Relaxed structures from a DFT study of an O vacancy in amorphous In-Ga-Zn oxide (In:Ga:Zn = 1:2:1)

They can include metastable forms and reference structures, such as a clean host or a free molecule. Learned potentials proposed many of the starting structures, and made any amorphous part.

A periodic cell (Ga36In18O98Zn18, charge +2), relaxed in r2SCAN:
170
Lattice="12.8322 0 0 0 12.8322 0 0 0 12.8322" pbc="T T T"
Zn 7.672 1.542 0.044
Zn 2.145 2.528 0.08
O 9.537 7.135 0.069
O 6.519 7.921 0.238
O 11.854 9.002 0.329
Ga 2.192 12.151 0.294
O 8.701 10.111 0.383
O 10.534 12.567 0.496
O 10.429 4.82 0.655
O 5.768 10.337 0.668
O 7.76 12.564 0.671
O 4.515 0.152 0.896
O 3.956 8.146 0.886
O 6.456 2.726 1.057
Ga 10.183 3.051 1.054
O 4.432 5.299 1.115
O 1.664 0.877 1.241
O 1.681 4.011 1.202
In 12.376 0.321 1.268
O 1.371 7.531 1.267
O 2.884 10.732 1.287
O 11.877 2.386 1.362
Ga 7.279 9.394 1.368
O 7.432 5.562 1.54
Ga 9.194 11.73 1.593
Ga 4.62 11.335 1.685
Zn 9.484 6.094 1.828
Zn 5.08 1.684 1.999
In 5.669 6.82 2.032
Ga 2.431 9.021 1.956
Ga 11.858 9.429 2.113
Ga 0.18 3.62 2.155
Ga 7.373 3.846 2.225
Zn 3.286 4.362 2.444
O 9.02 3.024 2.496
O 10.685 10.794 2.588
O 7.018 8.267 2.808
O 7.658 10.748 2.794
O 11.335 7.846 2.939
O 0.733 9.536 2.884
O 8.8 0.27 2.954
O 3.728 2.592 2.979
O 12.205 5.003 3.008
Zn 2.19 1.451 3.136
In 0.401 6.792 3.061
O 12.394 0.077 3.342
O 4.839 11.07 3.49
O 3.243 8.635 3.613
O 5.904 0.814 3.71
O 2.129 5.511 3.655
O 9.482 5.906 3.735
Ga 7.275 12.368 3.695
O 0.679 2.65 3.77
O 6.588 3.74 3.875
O 4.911 6.089 3.859
Ga 9.282 1.722 3.968
Ga 7.497 9.452 4.2
Ga 11.316 11.592 4.163
Ga 10.092 7.542 4.289
Zn 10.76 4.593 4.386
O 10.761 2.661 4.52
Ga 12.162 1.471 4.577
Zn 3.232 6.849 4.555
Ga 4.413 9.558 4.679
O 2.324 0.409 4.763
O 9.095 8.973 4.86
Zn 0.698 9.376 4.852
In 4.262 12.615 4.863
O 10.37 0.091 5.026
Ga 5.995 5.134 4.962
Ga 6.198 2.215 5.097
In 1.275 4.246 5.09
O 0.654 7.397 5.151
O 7.497 11.564 5.345
O 8.016 1.809 5.355
O 6.106 9.12 5.392
O 11.942 10.411 5.393
O 12.257 4.83 5.884
O 10.692 7.31 6.008
O 4.159 10.816 6.016
O 6.72 6.397 6.098
O 3.86 7.962 6.144
O 5.082 1.079 6.226
O 5.606 3.739 6.159
O 12.698 1.024 6.266
O 2.146 2.849 6.429
Ga 12.324 6.653 6.386
Ga 1.708 1.019 6.471
In 9.197 12.192 6.524
O 2.437 5.539 6.606
O 1.416 9.737 6.686
O 9.47 4.361 6.843
Ga 5.642 7.714 6.834
Zn 9.594 8.8 6.795
Zn 6.676 10.614 6.902
Zn 8.818 2.619 6.955
Zn 8.202 5.739 7.189
Ga 2.83 10.705 7.253
Ga 2.914 7.085 7.514
O 8.642 10.428 7.546
In 12.506 10.444 7.528
O 2.588 12.522 7.451
Zn 11.24 4.374 7.567
Ga 2.714 4.058 7.676
O 9.31 0.992 7.864
O 11.002 11.812 7.925
Ga 5.186 0.65 8.023
Ga 5.806 3.648 7.992
O 8.686 7.417 8.079
O 6.255 8.958 8.14
In 11.643 0.904 8.234
O 11.95 6.203 8.242
O 6.52 1.963 8.318
O 4.586 6.727 8.279
O 11.103 9.081 8.312
O 6.092 11.893 8.307
O 7.011 4.864 8.589
O 0.912 1.296 8.652
O 4.135 3.7 8.728
O 11.711 2.974 8.797
O 1.812 7.524 8.92
O 3.34 10.138 8.967
O 1.49 4.366 9.06
In 10.409 7.335 9.327
Ga 7.519 8.244 9.332
Zn 5.238 10.428 9.281
In 9.846 10.561 9.299
O 0.661 11.243 9.424
O 4.088 0.855 9.481
In 7.918 0.988 9.538
Ga 0.607 2.832 9.628
In 2.183 12.758 9.568
O 8.8 2.883 9.77
In 0.438 5.972 9.923
Ga 2.48 8.862 10.041
Ga 7.941 4.455 10.099
Ga 4.866 6.631 10.084
O 9 8.863 10.335
O 6.621 7.082 10.423
O 11.308 0.892 10.481
Zn 3.339 3.601 10.544
O 9.316 5.716 10.529
O 8.855 12.109 10.519
In 10.618 2.869 10.752
O 1.691 2.493 11.038
O 11.878 4.506 11.038
O 3.965 8.138 10.967
O 6.049 10.028 10.956
O 11.703 7.207 11.071
O 11.079 10.735 11.069
Ga 0.101 10.772 11.128
O 6.657 0.673 11.243
O 4.073 5.373 11.158
O 1.184 9.255 11.325
O 2.972 12.277 11.479
Ga 10.459 12.486 11.516
In 4.608 0.778 11.563
O 6.992 4.542 11.658
O 1.319 6.501 11.708
Ga 10.703 5.762 11.91
In 7.254 11.421 11.898
O 4.066 2.68 12.186
In 7.69 6.425 12.214
Ga 5.113 8.944 12.296
Zn 10.036 8.987 12.275
O 9.442 2.264 12.423
Ga 0.311 7.917 12.387
Zn 5.39 4.051 12.643
O 0.423 11.803 12.643
In 3.044 6.402 12.796

A periodic cell (Ga36In18O98Zn18, charge +2), relaxed in HSE06:
170
Lattice="12.8322 0 0 0 12.8322 0 0 0 12.8322" pbc="T T T"
Zn 7.678 1.533 0.049
Zn 2.153 2.527 0.083
O 9.517 7.125 0.058
O 6.495 7.915 0.234
O 11.845 8.993 0.33
Ga 2.175 12.148 0.288
O 8.689 10.107 0.398
O 10.541 12.558 0.499
O 10.422 4.816 0.644
O 5.76 10.33 0.693
O 7.769 12.549 0.671
O 4.527 0.15 0.882
O 3.928 8.158 0.863
Ga 10.187 3.052 1.049
O 6.461 2.722 1.059
O 4.415 5.315 1.102
O 1.65 0.87 1.234
O 1.671 3.988 1.223
In 12.371 0.32 1.274
O 1.35 7.548 1.284
O 2.882 10.737 1.269
O 11.87 2.378 1.372
Ga 7.263 9.397 1.37
O 7.423 5.545 1.541
Ga 9.201 11.724 1.593
Ga 4.608 11.343 1.682
Zn 9.46 6.074 1.818
Zn 5.093 1.666 2.005
In 5.672 6.794 2.021
Ga 2.417 9.034 1.959
Ga 11.877 9.433 2.11
Ga 0.177 3.601 2.171
Ga 7.37 3.834 2.232
Zn 3.274 4.358 2.432
O 9.014 3.006 2.483
O 10.687 10.786 2.588
O 7.021 8.231 2.778
O 7.635 10.719 2.836
O 0.741 9.592 2.877
O 8.806 0.242 2.967
O 3.73 2.586 2.955
O 12.213 4.995 3.003
O 11.377 7.859 2.956
Zn 2.188 1.46 3.126
In 0.409 6.769 3.06
O 12.385 0.079 3.342
O 4.81 11.084 3.485
O 3.252 8.635 3.599
O 5.921 0.8 3.723
O 2.129 5.497 3.669
O 9.512 5.916 3.726
Ga 7.291 12.346 3.726
O 0.673 2.644 3.789
O 6.585 3.735 3.878
O 4.926 6.085 3.853
Ga 9.28 1.716 3.954
Ga 7.49 9.373 4.179
Ga 11.312 11.59 4.157
Ga 10.125 7.543 4.286
Zn 10.777 4.588 4.385
O 10.758 2.652 4.506
Zn 3.244 6.851 4.541
Ga 12.149 1.459 4.591
O 2.349 0.414 4.747
Ga 4.405 9.572 4.664
Zn 0.671 9.374 4.848
O 9.082 8.936 4.858
In 4.274 12.614 4.869
O 10.383 0.091 5.033
Ga 5.992 5.125 4.965
Ga 6.21 2.204 5.103
In 1.282 4.238 5.097
O 0.661 7.394 5.135
O 8.03 1.832 5.343
O 6.098 9.131 5.374
O 11.927 10.419 5.398
O 7.512 11.636 5.401
O 12.277 4.835 5.887
O 10.728 7.33 6
O 4.125 10.816 5.997
O 6.709 6.393 6.099
O 3.861 7.954 6.145
O 5.086 1.071 6.232
O 5.627 3.727 6.164
O 12.707 1.036 6.28
Ga 1.716 1.013 6.432
O 2.142 2.844 6.43
Ga 12.344 6.652 6.383
In 9.221 12.211 6.541
O 2.451 5.53 6.611
O 1.391 9.746 6.69
Ga 5.637 7.717 6.827
Zn 9.617 8.802 6.79
Zn 8.848 2.617 6.938
O 9.486 4.362 6.859
Zn 6.72 10.613 6.903
Zn 8.195 5.726 7.191
Ga 2.812 10.702 7.243
O 2.543 12.515 7.438
Ga 2.926 7.071 7.515
O 8.681 10.436 7.543
In 12.498 10.451 7.53
Zn 11.258 4.386 7.58
Ga 2.7 4.05 7.681
O 9.308 0.997 7.88
O 11.016 11.828 7.941
Ga 5.202 0.629 8.025
Ga 5.798 3.631 7.998
O 8.718 7.401 8.072
O 6.282 8.951 8.126
O 11.966 6.219 8.244
In 11.666 0.904 8.263
O 6.508 1.95 8.345
O 4.597 6.743 8.28
O 11.111 9.095 8.324
O 6.081 11.868 8.297
O 7.011 4.841 8.589
O 0.9 1.293 8.715
O 4.125 3.699 8.724
O 11.709 2.967 8.803
O 1.827 7.514 8.921
O 1.453 4.38 9.029
O 3.33 10.135 8.953
In 10.429 7.346 9.325
Ga 7.549 8.224 9.302
Zn 5.238 10.409 9.277
In 9.852 10.567 9.303
O 0.662 11.237 9.429
O 4.088 0.811 9.471
In 2.184 12.737 9.549
In 7.925 1.002 9.551
Ga 0.603 2.85 9.642
O 8.788 2.886 9.805
In 0.441 5.974 9.934
Ga 2.472 8.865 10.03
Ga 7.938 4.465 10.105
Ga 4.871 6.661 10.081
O 9.005 8.868 10.316
O 6.628 7.103 10.408
O 11.291 0.898 10.492
O 9.309 5.726 10.52
O 8.849 12.113 10.523
Zn 3.344 3.638 10.554
In 10.613 2.865 10.752
O 11.856 4.501 11.027
O 3.967 8.161 10.954
O 6.004 10.077 10.988
O 1.687 2.6 11.057
O 4.068 5.41 11.146
O 11.701 7.193 11.069
O 11.077 10.748 11.063
Ga 0.095 10.774 11.127
O 6.65 0.667 11.244
O 1.172 9.251 11.312
In 4.602 0.781 11.549
O 2.943 12.324 11.479
Ga 10.452 12.487 11.521
O 6.979 4.576 11.653
O 1.313 6.504 11.722
Ga 10.686 5.756 11.897
In 7.249 11.432 11.899
O 4.08 2.679 12.169
In 7.676 6.446 12.199
Ga 5.098 8.96 12.305
Zn 10.023 8.978 12.29
O 9.451 2.258 12.427
Ga 0.309 7.921 12.391
O 0.409 11.796 12.648
Zn 5.397 4.046 12.655
In 3.056 6.431 12.771

A periodic cell (Ga36In18O98Zn18, charge +2), relaxed in r2SCAN:
170
Lattice="12.8322 0 0 0 12.8322 0 0 0 12.8322" pbc="T T T"
Zn 7.666 1.563 0.019
O 9.549 7.141 0.05
O 6.531 7.941 0.22
O 11.854 9.001 0.317
Ga 2.206 12.154 0.266
O 8.713 10.134 0.377
O 10.545 12.591 0.468
O 10.437 4.826 0.649
O 5.785 10.364 0.675
O 7.769 12.586 0.656
O 4.549 0.198 0.883
O 3.98 8.176 0.898
O 6.417 2.748 1.006
Ga 10.188 3.053 1.032
O 1.676 3.967 1.145
O 4.426 5.31 1.103
In 12.397 0.322 1.239
O 1.68 0.857 1.246
O 11.877 2.385 1.346
O 1.388 7.564 1.265
O 2.909 10.757 1.281
Ga 7.297 9.41 1.363
O 7.443 5.571 1.505
Ga 9.207 11.755 1.574
Ga 4.636 11.379 1.677
Zn 9.487 6.107 1.817
Zn 5.084 1.706 2.022
In 5.685 6.832 2.006
Ga 2.432 9.062 1.954
Ga 0.184 3.62 2.13
Ga 11.867 9.448 2.097
Ga 7.365 3.852 2.176
Zn 3.265 4.339 2.389
O 9.001 3.011 2.453
O 10.687 10.808 2.569
O 7.069 8.247 2.781
O 7.649 10.741 2.81
O 8.789 0.265 2.943
O 11.36 7.865 2.936
O 0.739 9.584 2.869
O 3.721 2.597 2.997
O 12.228 5.017 2.977
In 0.42 6.804 3.049
Zn 2.19 1.435 3.136
O 12.395 0.086 3.316
O 4.836 11.12 3.488
O 2.16 5.511 3.646
O 3.239 8.682 3.61
O 5.91 0.83 3.707
O 0.691 2.664 3.747
O 9.506 5.923 3.725
Ga 7.267 12.363 3.698
O 6.581 3.76 3.823
O 4.943 6.142 3.843
Ga 9.283 1.724 3.939
Ga 11.32 11.606 4.147
Ga 7.506 9.418 4.188
Ga 10.127 7.552 4.291
Zn 10.783 4.604 4.364
Ga 12.175 1.486 4.537
O 10.768 2.67 4.467
Zn 3.248 6.889 4.503
Ga 4.414 9.606 4.665
O 2.306 0.434 4.801
Zn 0.712 9.407 4.842
Ga 6.03 5.165 4.92
O 9.104 8.966 4.866
In 4.247 12.651 4.883
O 10.36 0.1 5.001
Ga 6.204 2.235 5.072
In 1.3 4.247 5.075
O 0.698 7.421 5.127
O 8.023 1.846 5.324
O 6.098 9.131 5.365
O 11.941 10.424 5.38
O 7.484 11.602 5.366
O 12.273 4.84 5.849
O 10.754 7.331 6.005
O 4.162 10.837 6.022
O 5.646 3.771 6.114
O 6.746 6.423 6.074
O 3.855 7.931 6.124
O 12.678 1.025 6.226
O 5.085 1.119 6.225
O 2.138 2.871 6.44
Ga 12.387 6.656 6.371
Ga 1.686 1.034 6.535
In 9.203 12.197 6.507
O 2.283 5.546 6.731
O 1.432 9.796 6.676
O 9.499 4.38 6.807
Ga 5.649 7.732 6.808
Zn 9.636 8.822 6.787
Zn 8.836 2.643 6.914
Zn 6.667 10.652 6.909
Zn 8.234 5.764 7.155
Ga 2.84 10.758 7.285
Zn 11.262 4.39 7.539
Ga 2.923 7.095 7.52
O 8.649 10.44 7.545
In 12.522 10.483 7.517
O 2.66 12.573 7.511
Ga 2.67 4.045 7.721
O 9.312 1.016 7.83
Ga 5.856 3.671 7.936
O 11.005 11.832 7.908
Ga 5.126 0.686 8.032
O 8.739 7.428 8.059
O 6.283 8.976 8.115
In 11.614 0.945 8.174
O 12.021 6.187 8.237
O 6.503 1.976 8.311
O 4.608 6.763 8.269
O 11.136 9.1 8.306
O 6.047 11.928 8.318
O 0.914 1.341 8.518
O 7.05 4.888 8.552
O 4.188 3.776 8.652
O 11.739 3.011 8.791
O 1.832 7.497 8.95
O 3.37 10.073 8.937
O 1.664 4.233 9.344
In 10.459 7.342 9.312
Ga 7.566 8.267 9.292
Zn 5.239 10.435 9.284
In 9.863 10.578 9.288
O 0.689 11.298 9.423
O 4.052 0.985 9.502
In 7.909 1 9.509
In 2.126 0.069 9.666
Ga 0.584 2.742 9.7
O 8.798 2.894 9.738
In 0.475 5.934 9.942
Ga 2.487 8.864 10.041
Ga 7.953 4.472 10.076
Ga 4.911 6.702 10.067
O 9.037 8.87 10.32
O 11.267 0.91 10.414
O 6.67 7.113 10.392
Zn 3.481 3.714 10.454
O 9.357 5.704 10.507
O 8.847 12.124 10.498
In 10.608 2.888 10.727
O 3.978 8.163 10.984
O 6.058 10.048 10.955
O 1.401 1.92 11.089
O 11.921 4.484 11.058
O 11.732 7.188 11.062
Ga 0.112 10.788 11.106
O 11.089 10.76 11.054
O 6.651 0.701 11.229
O 4.149 5.444 11.159
O 1.179 9.258 11.306
O 3.047 12.218 11.475
Ga 10.458 12.511 11.487
In 4.604 0.815 11.563
O 6.99 4.559 11.627
O 1.339 6.499 11.725
Ga 10.721 5.76 11.904
In 7.254 11.449 11.886
O 3.96 2.751 12.065
In 7.701 6.439 12.193
Ga 5.125 8.983 12.302
Zn 10.037 9 12.265
O 9.438 2.282 12.397
Ga 0.319 7.924 12.378
Zn 5.367 4.076 12.611
O 0.44 11.788 12.634
Zn 2.034 2.502 12.8
In 3.082 6.46 12.777

A periodic cell (Ga36In18O98Zn18, charge +2), relaxed in HSE06:
170
Lattice="12.8322 0 0 0 12.8322 0 0 0 12.8322" pbc="T T T"
Zn 7.673 1.555 0.022
O 9.53 7.129 0.038
O 6.513 7.937 0.218
O 11.843 8.993 0.321
Ga 2.195 12.15 0.261
O 8.703 10.129 0.399
O 10.558 12.586 0.465
O 10.426 4.819 0.634
O 7.785 12.572 0.649
O 5.777 10.357 0.701
O 4.562 0.194 0.872
O 3.961 8.178 0.883
O 6.421 2.744 1.006
Ga 10.192 3.05 1.025
O 1.669 3.947 1.144
O 4.411 5.322 1.088
In 12.398 0.324 1.242
O 1.671 0.847 1.244
O 11.876 2.381 1.349
O 1.369 7.583 1.282
O 2.908 10.757 1.264
Ga 7.282 9.416 1.372
O 7.434 5.553 1.504
Ga 9.221 11.754 1.566
Ga 4.624 11.385 1.678
Zn 9.464 6.087 1.806
Zn 5.098 1.687 2.03
In 5.684 6.81 1.993
Ga 2.421 9.073 1.96
Ga 0.186 3.609 2.132
Ga 11.883 9.452 2.097
Ga 7.364 3.838 2.181
O 8.995 2.987 2.435
Zn 3.253 4.336 2.375
O 10.688 10.804 2.568
O 7.073 8.209 2.754
O 0.744 9.631 2.867
O 7.611 10.708 2.86
O 8.787 0.234 2.95
O 3.723 2.594 2.972
O 12.239 5.016 2.96
O 11.396 7.88 2.955
Zn 2.191 1.444 3.136
In 0.428 6.791 3.05
O 12.382 0.091 3.312
O 4.795 11.141 3.488
O 3.249 8.681 3.6
O 5.921 0.816 3.722
O 2.159 5.501 3.659
O 9.536 5.93 3.714
Ga 7.276 12.34 3.731
O 0.687 2.669 3.755
O 6.583 3.754 3.825
O 4.957 6.133 3.833
Ga 9.284 1.709 3.926
Ga 11.314 11.609 4.142
Ga 7.492 9.337 4.173
Zn 10.804 4.597 4.349
Ga 10.155 7.551 4.291
O 10.765 2.661 4.444
Ga 12.171 1.484 4.539
Zn 3.265 6.89 4.491
Ga 4.403 9.626 4.653
O 2.32 0.452 4.804
Zn 0.686 9.407 4.843
Ga 6.029 5.155 4.92
O 9.086 8.926 4.867
In 4.245 12.653 4.9
O 10.358 0.099 5.002
Ga 6.216 2.221 5.075
In 1.304 4.243 5.08
O 0.699 7.42 5.114
O 8.037 1.865 5.311
O 6.084 9.139 5.352
O 11.927 10.438 5.384
O 7.488 11.676 5.425
O 12.287 4.845 5.848
O 10.784 7.349 6
O 4.123 10.837 6.009
O 5.671 3.757 6.116
O 6.733 6.418 6.075
O 3.853 7.917 6.129
O 12.673 1.037 6.229
O 5.089 1.113 6.234
O 2.125 2.875 6.443
Ga 12.402 6.655 6.369
Ga 1.679 1.036 6.528
In 9.221 12.215 6.523
O 2.285 5.542 6.74
O 1.406 9.809 6.685
O 9.506 4.381 6.829
Ga 5.642 7.734 6.804
Zn 9.653 8.823 6.784
Zn 8.854 2.641 6.896
Zn 6.705 10.653 6.917
Zn 8.223 5.756 7.162
Ga 2.822 10.759 7.286
Zn 11.271 4.405 7.547
Ga 2.933 7.083 7.527
O 8.684 10.448 7.544
In 12.513 10.494 7.519
O 2.627 12.569 7.509
Ga 2.66 4.042 7.724
O 9.317 1.024 7.843
Ga 5.853 3.652 7.939
O 11.017 11.847 7.922
Ga 5.143 0.668 8.037
O 8.768 7.415 8.059
O 6.309 8.967 8.105
In 11.626 0.951 8.186
O 12.038 6.199 8.241
O 6.503 1.962 8.331
O 4.616 6.776 8.275
O 11.145 9.114 8.318
O 6.032 11.903 8.313
O 0.91 1.351 8.52
O 4.181 3.765 8.64
O 7.047 4.866 8.555
O 11.74 3.01 8.794
O 3.363 10.06 8.925
O 1.844 7.485 8.957
O 1.656 4.242 9.345
In 10.479 7.354 9.311
Ga 7.592 8.251 9.271
Zn 5.235 10.416 9.285
In 9.871 10.584 9.291
O 0.692 11.315 9.429
O 4.058 0.953 9.495
In 7.922 1.018 9.525
In 2.122 0.083 9.659
Ga 0.582 2.75 9.698
O 8.792 2.899 9.773
In 0.476 5.938 9.955
Ga 2.482 8.863 10.036
Ga 7.953 4.483 10.081
Ga 4.917 6.726 10.068
O 9.044 8.877 10.305
O 11.258 0.919 10.414
Zn 3.488 3.742 10.449
O 6.678 7.13 10.384
O 9.355 5.711 10.497
O 8.846 12.13 10.5
In 10.61 2.886 10.727
O 11.907 4.481 11.05
O 3.98 8.181 10.979
O 6.024 10.088 10.986
O 11.092 10.778 11.044
O 1.394 1.932 11.081
O 4.142 5.471 11.146
O 11.73 7.177 11.059
Ga 0.112 10.799 11.101
O 6.647 0.696 11.229
O 1.165 9.258 11.292
O 3.029 12.251 11.476
Ga 10.458 12.517 11.485
In 4.601 0.816 11.552
O 6.98 4.588 11.622
O 1.334 6.507 11.739
Ga 10.706 5.755 11.891
In 7.253 11.458 11.884
O 3.969 2.751 12.043
In 7.687 6.454 12.186
Ga 5.116 8.995 12.315
Zn 10.022 8.99 12.282
O 9.451 2.271 12.395
Ga 0.317 7.933 12.382
Zn 5.37 4.069 12.619
O 0.432 11.784 12.639
Zn 2.039 2.491 12.794
In 3.092 6.483 12.755

A periodic cell (Ga36In18O98Zn18, charge +2), relaxed in r2SCAN:
170
Lattice="12.8322 0 0 0 12.8322 0 0 0 12.8322" pbc="T T T"
Ga 2.275 12.083 0.146
Zn 7.543 1.442 0.162
O 6.229 7.995 0.229
O 9.221 7.003 0.354
O 11.705 8.94 0.38
O 8.607 10.062 0.361
O 10.559 12.326 0.627
O 5.707 10.422 0.733
O 4.519 0.262 0.819
Ga 10.123 2.807 0.816
O 3.731 8.336 0.814
O 7.681 12.468 0.77
O 6.343 2.731 1.018
O 1.549 3.736 0.99
O 4.2 5.4 0.958
O 1.239 7.492 1.15
O 1.578 0.769 1.269
Ga 7.167 9.352 1.293
In 12.413 0.1 1.365
O 11.75 2.161 1.368
O 7.067 5.574 1.502
O 2.843 10.973 1.605
Ga 4.604 11.486 1.725
Ga 9.134 11.627 1.679
In 5.387 6.896 1.946
Ga 2.353 9.167 1.921
Ga 0.092 3.449 1.999
Zn 5.01 1.724 2.07
Ga 7.289 3.865 2.142
Zn 3.094 4.24 2.103
Ga 11.807 9.377 2.145
O 9.085 3.432 2.169
Zn 8.639 6.596 2.194
O 11.992 4.886 2.635
O 7.252 8.059 2.682
O 10.588 10.67 2.72
O 0.709 9.629 2.801
O 7.687 10.587 2.839
In 0.357 6.587 2.894
O 8.629 0.224 3.011
Zn 2.175 1.384 3.014
O 3.647 2.644 2.999
O 11.446 7.788 3.047
O 2.07 5.388 3.418
O 12.272 0.001 3.454
O 3.357 8.696 3.468
O 5.077 11.225 3.506
Zn 10.333 4.32 3.589
O 5.885 0.885 3.746
O 0.645 2.642 3.695
Ga 7.065 12.191 3.686
O 9.386 5.974 3.83
O 4.888 6.145 3.826
O 6.682 3.736 3.867
Ga 7.659 9.199 4.136
Ga 9.312 1.306 4.283
O 10.653 2.543 4.349
Zn 3.108 6.867 4.335
Ga 11.245 11.496 4.266
Ga 12.189 1.522 4.52
Ga 10.342 7.407 4.473
Ga 4.479 9.567 4.623
O 2.313 0.394 4.703
Zn 0.737 9.338 4.745
Ga 5.965 5.131 4.898
O 0.994 7.362 4.888
In 4.262 12.687 4.921
In 1.459 4.147 4.996
O 9.181 8.761 4.974
Ga 6.273 2.207 5.115
O 6.185 9.067 5.249
O 10.258 12.752 5.2
O 11.934 10.263 5.39
O 7.423 11.634 5.408
O 8.035 1.745 5.552
O 3.919 8.016 5.971
O 4.212 10.826 5.959
O 5.683 3.725 6.136
O 12.703 4.902 6.1
O 6.699 6.355 6.086
O 11.146 7.367 6.123
O 12.652 1.11 6.245
O 5.13 1.101 6.306
O 2.88 5.348 6.309
Ga 1.665 0.963 6.405
O 2.223 2.74 6.381
Ga 0.008 6.723 6.39
O 1.448 9.741 6.588
Ga 5.639 7.707 6.749
In 8.965 12.244 6.709
O 9.484 4.363 6.817
Zn 6.696 10.503 6.815
Zn 9.785 8.775 6.868
Zn 8.858 2.653 7.11
Zn 8.237 5.751 7.152
Ga 2.921 7.019 7.174
Ga 2.871 10.673 7.19
Zn 11.287 4.458 7.405
O 2.44 12.45 7.405
Ga 2.954 3.955 7.507
In 12.526 10.325 7.46
O 8.745 10.376 7.593
O 1.228 7.162 7.839
O 9.391 1.007 7.99
Ga 5.981 3.622 7.953
O 8.776 7.413 8.045
O 6.291 8.938 8.037
O 11.198 11.777 8.029
Ga 5.414 0.613 8.057
O 4.447 6.837 8.2
O 6.312 11.856 8.225
In 11.641 0.933 8.254
O 6.706 1.958 8.393
O 11.19 9.056 8.451
O 4.299 3.529 8.627
O 7.126 4.852 8.594
O 0.976 1.331 8.665
O 11.732 3.045 8.745
O 11.749 5.913 8.675
O 3.458 10.142 8.851
O 1.836 4.323 9.072
Ga 7.593 8.287 9.235
Zn 5.312 10.54 9.238
In 10.416 7.3 9.435
In 9.92 10.616 9.355
O 4.244 0.531 9.482
Ga 0.651 2.926 9.453
In 2.236 12.773 9.537
In 0.698 6.115 9.621
O 1.031 11.062 9.746
In 8.092 1.153 9.78
O 9.029 3.012 9.921
Ga 4.769 7.027 9.984
Ga 7.99 4.484 10.161
Zn 3.539 3.994 10.344
O 6.56 7.221 10.297
O 9.021 8.877 10.339
O 11.246 0.797 10.446
Ga 2.492 9.757 10.446
O 9.127 5.899 10.643
O 8.801 12.126 10.579
In 10.954 2.835 10.845
O 3.743 8.306 10.919
O 6.01 10.092 10.942
O 4.117 5.672 11.028
O 0.298 2.978 11.217
O 0.898 9.048 11.242
O 10.994 10.794 11.161
O 6.611 0.752 11.306
O 11.482 7.077 11.343
Ga 12.805 10.677 11.285
O 1.202 6.366 11.548
O 2.427 0.575 11.579
In 4.546 0.97 11.553
O 6.905 4.558 11.643
Ga 10.301 12.654 11.678
O 3.315 10.786 11.791
O 3.869 2.92 11.892
In 7.192 11.45 11.903
Ga 10.295 5.917 12.142
In 7.379 6.531 12.152
Zn 10.002 9.105 12.245
O 9.42 1.703 12.342
Ga 4.712 9.396 12.254
Ga 0.133 7.768 12.379
Zn 1.733 2.314 12.503
O 10.678 4.189 12.481
Zn 5.268 4.126 12.607
In 2.973 6.648 12.565
O 0.479 11.584 12.777
